Relaxed structures: R-3m CdCl2(0001) on P63mc ZnO(0001)A

3 cells of CdCl2(0001) on 4 of ZnO(0001)A, with [1-100] along [11-20]; the film is strained by −2.8% and −2.8% in the plane and +3.1% along its normal. The learned potential PET-MAD placed the film on the substrate, for up to three pairs of terminations. DFT then relaxed up to 6 Å on each side of the interface, with the rest of the substrate held and the rest of the film rigid, and the same atoms of each slab alone.

The strained slab of R-3m CdCl2(0001) alone (12 Cd and 24 Cl atoms), relaxed in r2SCAN+rVV10:
36
Lattice="6.4641 0 0 -3.232 5.5981 0 0 0 34.56" pbc="T T F"
Cl 3.777 0.95 6.814
Cl 0.546 2.817 6.815
Cl -2.687 4.683 6.815
Cd 1.624 0.953 8.313
Cd -1.607 2.818 8.312
Cd 1.624 4.684 8.314
Cl -0.529 0.953 9.806
Cl 2.704 2.819 9.805
Cl -0.531 4.687 9.805
Cl 1.625 0.953 12.807
Cl -1.607 2.819 12.807
Cl 1.625 4.685 12.807
Cd -0.53 0.954 14.303
Cd 2.702 2.82 14.303
Cd -0.53 4.686 14.303
Cl 3.78 0.956 15.799
Cl 0.548 2.822 15.799
Cl -2.684 4.688 15.799
Cl -0.53 0.953 18.777
Cl 2.702 2.819 18.777
Cl -0.53 4.685 18.777
Cd 3.779 0.954 20.273
Cd 0.547 2.82 20.273
Cd -2.685 4.686 20.273
Cl 1.625 0.956 21.769
Cl -1.607 2.822 21.769
Cl 1.625 4.688 21.769
Cl 3.778 0.954 24.756
Cl 0.546 2.82 24.756
Cl -2.686 4.686 24.756
Cd 1.622 0.954 26.247
Cd -1.61 2.82 26.247
Cd 1.622 4.686 26.247
Cl -0.532 0.955 27.746
Cl 2.7 2.821 27.746
Cl -0.532 4.687 27.746

The interface (12 Cd, 24 Cl, 36 O and 36 Zn atoms), relaxed in r2SCAN+rVV10:
108
Lattice="6.4641 0 0 -3.232 5.5981 0 0 0 60.48" pbc="T T F"
Zn -1.612 2.805 7.399
O 4.848 1.049 8.232
O -0.094 3.686 8.233
O 3.323 3.683 8.235
O 1.618 0.936 8.315
Zn 1.617 4.669 8.636
Zn 0.112 1.801 9.007
Zn 3.119 1.805 9.006
Zn -1.618 4.797 9.01
O 1.617 4.664 10.711
O -0.005 1.868 10.952
O 3.227 1.868 10.953
O -1.617 4.663 10.954
Zn 1.614 0.933 11.545
Zn 4.846 0.889 11.501
Zn 0.038 3.752 11.502
Zn 3.193 3.752 11.503
O 1.616 0.933 13.487
O 4.848 0.933 13.487
O 0 3.732 13.487
O 3.232 3.732 13.487
Zn 0 1.866 14.113
Zn 3.232 1.866 14.113
Zn -1.616 4.665 14.113
Zn 1.616 4.665 14.113
O 0 1.866 16.088
O 3.232 1.866 16.088
O -1.616 4.665 16.088
O 1.616 4.665 16.088
Zn 1.616 0.933 16.714
Zn 4.848 0.933 16.714
Zn 0 3.732 16.714
Zn 3.232 3.732 16.714
O 1.616 0.933 18.689
O 4.848 0.933 18.689
O 0 3.732 18.689
O 3.232 3.732 18.689
Zn 0 1.866 19.314
Zn 3.232 1.866 19.314
Zn -1.616 4.665 19.314
Zn 1.616 4.665 19.314
O 0 1.866 21.29
O 3.232 1.866 21.29
O -1.616 4.665 21.29
O 1.616 4.665 21.29
Zn 1.616 0.933 21.915
Zn 4.848 0.933 21.915
Zn 0 3.732 21.915
Zn 3.232 3.732 21.915
O 1.616 0.933 23.891
O 4.848 0.933 23.891
O 0 3.732 23.891
O 3.232 3.732 23.891
Zn 0 1.866 24.516
Zn 3.232 1.866 24.516
Zn -1.616 4.665 24.516
Zn 1.616 4.665 24.516
O 3.257 1.84 26.494
O 0.012 1.904 26.493
O -1.655 4.663 26.493
O 1.616 4.668 26.452
Zn 1.616 0.937 27.04
Zn 4.893 0.887 27.163
Zn 3.168 3.72 27.161
Zn 0.018 3.799 27.156
O 1.616 0.941 29.115
O 4.976 0.949 29.103
O 3.178 3.623 29.102
O -0.074 3.845 29.096
Zn 3.332 1.772 29.376
Zn 0.038 2.01 29.37
Zn -1.753 4.638 29.369
Cl 3.661 1.044 32.167
Cl 0.456 2.853 32.168
Cl -2.742 4.771 32.163
Cd 1.538 4.754 33.591
Cd 1.532 1.022 33.71
Cd 4.768 2.893 33.669
Cl 5.819 1.006 35.146
Cl 2.609 2.918 35.145
Cl -0.59 4.747 35.145
Cl 1.535 1.032 38.137
Cl 4.767 2.898 38.137
Cl 1.535 4.764 38.137
Cd 5.844 1.034 39.634
Cd 2.612 2.9 39.634
Cd -0.62 4.766 39.634
Cl 3.691 1.035 41.13
Cl 0.459 2.901 41.13
Cl 3.691 4.767 41.13
Cl 5.845 1.032 44.107
Cl 2.613 2.898 44.107
Cl -0.619 4.764 44.107
Cd 3.69 1.034 45.604
Cd 0.458 2.9 45.604
Cd 3.69 4.766 45.604
Cl 1.536 1.035 47.1
Cl 4.768 2.901 47.1
Cl 1.536 4.767 47.1
Cl 3.688 1.033 50.086
Cl 0.456 2.899 50.086
Cl 3.688 4.765 50.086
Cd 1.533 1.033 51.578
Cd 4.765 2.899 51.578
Cd 1.533 4.765 51.578
Cl 5.843 1.034 53.076
Cl 2.611 2.9 53.076
Cl -0.622 4.766 53.076
